Relaxed structures: F-43m ZnTe(110) on Cmce LaOS(201)

4 cells of ZnTe(110) on 2 of LaOS(201), with [001] along [010]; the film is strained by +3.0% and −2.6% in the plane and +0.5% along its normal. The learned potential PET-MAD placed the film on the substrate, for up to three pairs of terminations. DFT then relaxed up to 6 Å on each side of the interface, with the rest of the substrate held and the rest of the film rigid, and the same atoms of each slab alone.

The interface (36 La, 36 O, 36 S, 36 Te and 36 Zn atoms), relaxed in r2SCAN+rVV10:
180
Lattice="5.9275 0 0 0 17.7275 0 0 0 53.76" pbc="T T F"
S 4.667 0.843 7.432
S 1.704 9.707 7.432
O 1.775 4.88 7.528
O 4.739 13.743 7.528
La 0.291 3.347 7.929
La 3.255 12.211 7.929
S 0.141 0.544 8.956
S 3.104 9.408 8.956
La 2.875 5.381 9.314
La 5.839 14.245 9.314
O 4.566 3.624 9.551
O 1.602 12.488 9.551
O 1.632 3.463 9.816
O 4.596 12.326 9.816
La 3.195 1.593 9.981
La 0.231 10.457 9.981
S 0.786 7.49 10.193
S 3.75 16.353 10.193
S 5.17 6.521 11.267
S 2.207 15.385 11.267
La 0.094 3.405 11.593
La 3.058 12.268 11.593
O 1.579 1.47 11.823
O 4.543 10.333 11.823
O 4.525 1.612 11.912
O 1.561 10.475 11.912
La 2.972 8.54 12.179
La 0.008 17.403 12.179
S 2.227 5.52 12.395
S 5.191 14.384 12.395
S 3.703 4.492 13.505
S 0.739 13.356 13.505
La 2.964 1.43 13.739
La 0 10.293 13.739
O 1.45 8.43 14.056
O 4.413 8.43 14.056
O 1.45 17.293 14.056
O 4.413 17.293 14.056
La 0 6.566 14.372
La 2.964 15.429 14.372
S 0.739 3.503 14.606
S 3.703 12.367 14.606
S 5.188 2.513 15.708
S 2.224 11.377 15.708
La 2.964 8.315 15.943
La 0 17.178 15.943
O 1.514 6.451 16.259
O 4.478 6.451 16.259
O 1.514 15.315 16.259
O 4.478 15.315 16.259
La 2.964 4.587 16.575
La 0 13.451 16.575
S 2.224 1.524 16.809
S 5.188 10.388 16.809
S 3.703 0.535 17.911
S 0.739 9.399 17.911
La 0 6.336 18.146
La 2.964 15.2 18.146
O 1.45 4.472 18.462
O 4.413 4.472 18.462
O 1.45 13.336 18.462
O 4.413 13.336 18.462
La 0 2.608 18.778
La 2.964 11.472 18.778
S 3.703 8.409 19.012
S 0.739 17.273 19.012
S 2.224 7.42 20.115
S 5.188 16.284 20.115
La 2.964 4.357 20.349
La 0 13.221 20.349
O 1.514 2.494 20.665
O 4.478 2.494 20.665
O 1.514 11.357 20.665
O 4.478 11.357 20.665
La 2.964 0.629 20.981
La 0 9.493 20.981
S 5.188 6.431 21.216
S 2.224 15.295 21.216
S 3.723 14.3 22.291
S 0.664 5.414 22.409
La 0.067 2.376 22.566
La 2.937 11.248 22.554
O 1.516 0.506 22.811
O 4.323 9.338 22.831
O 4.485 0.539 22.922
O 1.367 9.346 22.899
La 2.801 7.478 23.169
La 0.053 16.357 23.172
S 0.759 13.318 23.375
S 3.7 4.393 23.537
S 5.202 12.3 24.448
S 2.16 3.41 24.63
La 3.005 0.392 24.731
La 5.743 9.321 24.715
O 1.716 16.168 24.857
O 4.185 7.516 25.055
O 1.154 7.353 25.212
O 4.678 16.058 25.176
La 3.108 14.309 25.336
La 5.386 5.627 25.606
S 2.079 11.28 25.662
S 0.399 1.357 26.018
S 3.666 10.384 26.685
La 2.602 7.737 26.945
La 0.453 16.172 26.875
O 3.67 5.873 27.156
O 2.339 14.957 27.348
S 1.959 0.936 27.396
Te 5.556 3.759 28.747
Te 5.513 8.431 28.716
Te 5.31 13.15 28.692
Zn 4.051 10.88 28.938
Zn 3.399 14.984 28.942
Zn 3.597 2.012 29.006
Zn 4.212 5.905 29.038
Te 4.691 17.365 29.241
Te 2.354 6.245 30.92
Te 2.293 10.772 30.914
Zn 0.915 8.504 31.001
Zn 0.654 12.969 30.98
Zn 0.77 4.071 31.085
Zn 0.643 17.404 31.074
Te 2.157 1.871 31.182
Te 2.067 15.156 31.157
Te 5.246 8.51 33.129
Zn 3.757 1.856 33.236
Te 5.176 4.103 33.213
Zn 3.742 6.314 33.189
Zn 3.713 10.705 33.164
Te 5.163 12.904 33.195
Zn 3.718 15.136 33.197
Te 5.151 17.358 33.279
Te 2.225 1.856 35.358
Zn 0.767 4.071 35.358
Te 2.225 6.288 35.358
Zn 0.767 8.502 35.358
Te 2.225 10.719 35.358
Zn 0.767 12.934 35.358
Te 2.225 15.151 35.358
Zn 0.767 17.366 35.358
Zn 3.73 1.855 37.522
Te 5.189 4.072 37.521
Zn 3.73 6.287 37.522
Te 5.189 8.503 37.521
Zn 3.73 10.718 37.522
Te 5.189 12.935 37.521
Zn 3.73 15.15 37.522
Te 5.189 17.367 37.521
Te 2.225 1.856 39.684
Zn 0.767 4.071 39.685
Te 2.225 6.288 39.684
Zn 0.767 8.502 39.685
Te 2.225 10.719 39.684
Zn 0.767 12.934 39.685
Te 2.225 15.151 39.684
Zn 0.767 17.366 39.685
Zn 3.742 1.859 41.819
Zn 3.742 6.291 41.819
Zn 3.742 10.723 41.819
Zn 3.742 15.155 41.819
Te 5.206 4.077 41.862
Te 5.206 8.509 41.862
Te 5.206 12.941 41.862
Te 5.206 17.372 41.862
Te 2.222 1.867 43.977
Te 2.222 6.299 43.977
Te 2.222 10.731 43.977
Te 2.222 15.163 43.977
Zn 0.753 4.082 44.077
Zn 0.753 8.514 44.077
Zn 0.753 12.946 44.077
Zn 0.753 17.378 44.077
Zn 4.198 1.868 45.648
Zn 4.198 6.3 45.648
Zn 4.198 10.732 45.648
Zn 4.198 15.164 45.648
Te 5.367 4.084 46.353
Te 5.367 8.516 46.353
Te 5.367 12.948 46.353
Te 5.367 17.38 46.353

The strained slab of F-43m ZnTe(110) alone (36 Te and 36 Zn atoms), relaxed in r2SCAN+rVV10:
72
Lattice="5.9275 0 0 0 17.7275 0 0 0 30.72" pbc="T T F"
Te 5.356 4.066 6.531
Te 5.356 8.498 6.531
Te 5.356 12.93 6.531
Te 5.356 17.362 6.531
Zn 4.19 1.851 7.237
Zn 4.19 6.282 7.238
Zn 4.19 10.714 7.237
Zn 4.191 15.146 7.238
Zn 0.746 4.067 8.805
Zn 0.746 8.499 8.805
Zn 0.746 12.931 8.805
Zn 0.746 17.363 8.805
Te 2.213 1.851 8.904
Te 2.213 6.282 8.904
Te 2.213 10.714 8.904
Te 2.213 15.146 8.904
Te 5.198 4.057 11.021
Te 5.198 8.489 11.021
Te 5.198 12.921 11.021
Te 5.198 17.352 11.021
Zn 3.735 1.841 11.058
Zn 3.735 6.273 11.058
Zn 3.735 10.705 11.058
Zn 3.735 15.137 11.058
Te 2.219 1.834 13.194
Zn 0.76 4.049 13.195
Te 2.219 6.266 13.194
Zn 0.76 8.481 13.195
Te 2.219 10.698 13.194
Zn 0.76 12.912 13.195
Te 2.219 15.13 13.194
Zn 0.76 17.344 13.195
Zn 3.724 1.833 15.358
Te 5.183 4.05 15.357
Zn 3.724 6.265 15.358
Te 5.183 8.482 15.357
Zn 3.724 10.697 15.358
Te 5.183 12.914 15.357
Zn 3.724 15.129 15.358
Te 5.183 17.345 15.357
Te 2.219 1.834 17.521
Zn 0.76 4.049 17.521
Te 2.219 6.266 17.521
Zn 0.76 8.481 17.521
Te 2.219 10.698 17.521
Zn 0.76 12.912 17.521
Te 2.219 15.13 17.521
Zn 0.76 17.344 17.521
Zn 3.735 1.838 19.655
Te 5.199 4.055 19.698
Zn 3.735 6.27 19.655
Te 5.199 8.487 19.698
Zn 3.735 10.701 19.655
Te 5.199 12.919 19.698
Zn 3.735 15.133 19.655
Te 5.199 17.351 19.698
Te 2.216 1.845 21.814
Te 2.216 6.277 21.814
Te 2.216 10.709 21.814
Te 2.216 15.141 21.814
Zn 0.747 4.061 21.913
Zn 0.747 8.492 21.913
Zn 0.747 12.924 21.913
Zn 0.747 17.356 21.913
Zn 4.192 1.846 23.484
Zn 4.192 6.278 23.484
Zn 4.192 10.71 23.484
Zn 4.192 15.142 23.484
Te 5.36 4.062 24.189
Te 5.36 8.494 24.189
Te 5.36 12.926 24.189
Te 5.36 17.358 24.189
